Relaxed surfaces of ZnGa2Te4 (I-4)

Miller indices refer to the conventional cell with roughly a = 6.0 Å, c = 11.8 Å. A slab's termination, or an adsorbate's site, needn't be the most stable one. Unless it was free, the lattice is the bulk crystal's, which may come from another functional.

A (101) slab (6 Ga, 12 Te and 3 Zn atoms), relaxed in r2SCAN+rVV10 with the first 7 atoms held:
21
Lattice="5.9672 0 0 -2.9836 6.6219 0 0 0 28.9908" pbc="T T F"
Te 1.58 6.061 12.457
Zn 2.984 3.933 13.171
Te 1.388 1.892 13.713
Ga 0 6.572 14.503
Te -1.58 4.623 15.306
Ga 0 2.589 15.834
Te 4.579 0.469 16.534
Te 4.421 2.075 7.005
Zn 5.591 0.296 8.36
Te 1.392 4.611 8.355
Ga 3.066 2.681 9.06
Te 1.498 0.764 10.085
Ga -0.016 5.256 10.472
Te -1.407 3.178 11.22
Te 1.56 3.354 17.832
Zn 3.026 1.289 18.486
Te -1.473 5.769 18.989
Ga 0.047 3.777 19.921
Ga 2.652 6.273 20.663
Te 4.356 1.888 20.762
Te 1.495 4.444 21.98

A (101) slab (6 Ga, 12 Te and 3 Zn atoms), relaxed in r2SCAN+rVV10 with the first 9 atoms held:
21
Lattice="5.9672 0 0 -2.9836 6.6219 0 0 0 29.6993" pbc="T T F"
Zn 2.984 3.933 11.915
Te 1.388 1.892 12.457
Ga 0 6.572 13.247
Te -1.58 4.623 14.05
Ga 0 2.589 14.578
Te 4.579 0.469 15.278
Te 1.58 3.372 16.529
Zn 2.984 1.245 17.242
Te -1.596 5.825 17.784
Te 1.486 4.66 7.219
Te 1.358 0.574 8.324
Ga 2.583 2.757 8.471
Ga -0.052 5.329 9.195
Te -1.343 3.14 10.024
Te 1.554 6.053 11.217
Ga -0.014 3.838 18.528
Te 4.35 1.931 19.416
Ga -2.923 6.582 19.917
Te 1.627 4.376 20.589
Zn -0.087 5.907 21.511
Te 1.033 0.646 22.238

A (103) slab (8 Ga, 16 Te and 4 Zn atoms), relaxed in r2SCAN+rVV10 with the first 12 atoms held:
28
Lattice="5.9672 0 0 -2.9836 10.7269 0 0 0 26.6535" pbc="T T F"
Ga 2.984 4.026 10.865
Te 1.404 6.054 11.416
Ga 2.984 8.145 11.687
Te 1.388 10.223 11.966
Zn 0 1.537 12.509
Te 4.563 3.738 12.946
Te -1.388 7.586 13.707
Ga 0 9.774 14.153
Te 1.404 1.075 14.705
Ga 2.984 3.166 14.975
Te 1.388 5.243 15.255
Zn 2.984 7.284 15.798
Te 1.383 6.921 6.943
Te 4.589 0.424 7.458
Ga 2.553 8.836 8.022
Te 4.351 4.441 8.611
Ga -0.304 2.228 8.859
Zn 0.089 6.465 9.144
Te -1.408 8.69 9.649
Te 1.671 1.763 10.421
Te 1.612 9.522 16.217
Te 4.596 2.631 16.967
Ga 0.07 4.821 17.541
Ga -0.372 9.077 17.84
Te -1.629 6.83 18.032
Zn 2.544 2.418 18.601
Te 1.537 0.132 19.176
Te 1.402 4.425 19.654

A (110) slab (8 Ga, 16 Te and 4 Zn atoms), relaxed in r2SCAN+rVV10 with the first 14 atoms held:
28
Lattice="7.2631 0 0 -2.3605 6.8688 0 0 0 29.175" pbc="T T F"
Te 3.657 2.407 11.349
Ga -1.18 3.434 11.361
Te -0.997 6.062 11.372
Te 2.399 6.077 13.335
Ga 0 0 13.47
Zn 2.451 3.434 13.47
Te -0.065 2.625 13.606
Ga 3.632 0 15.58
Te 3.814 2.628 15.591
Te -1.155 5.842 15.569
Te -0.052 2.643 17.554
Zn 0 0 17.69
Ga 2.451 3.434 17.69
Te 2.386 6.059 17.825
Te -1.235 5.902 6.992
Te 3.726 2.652 7.103
Ga 3.208 0.224 7.675
Zn 0.061 0.002 9.137
Te -0.063 2.656 9.115
Ga 2.451 3.435 9.204
Te 2.458 6.049 9.451
Te 3.668 2.414 19.83
Ga -1.19 3.501 19.766
Te -0.958 6.135 19.861
Ga 6.824 0.156 21.413
Zn 2.25 3.804 21.447
Te -0.093 2.691 22.065
Te 2.55 6.003 22.651
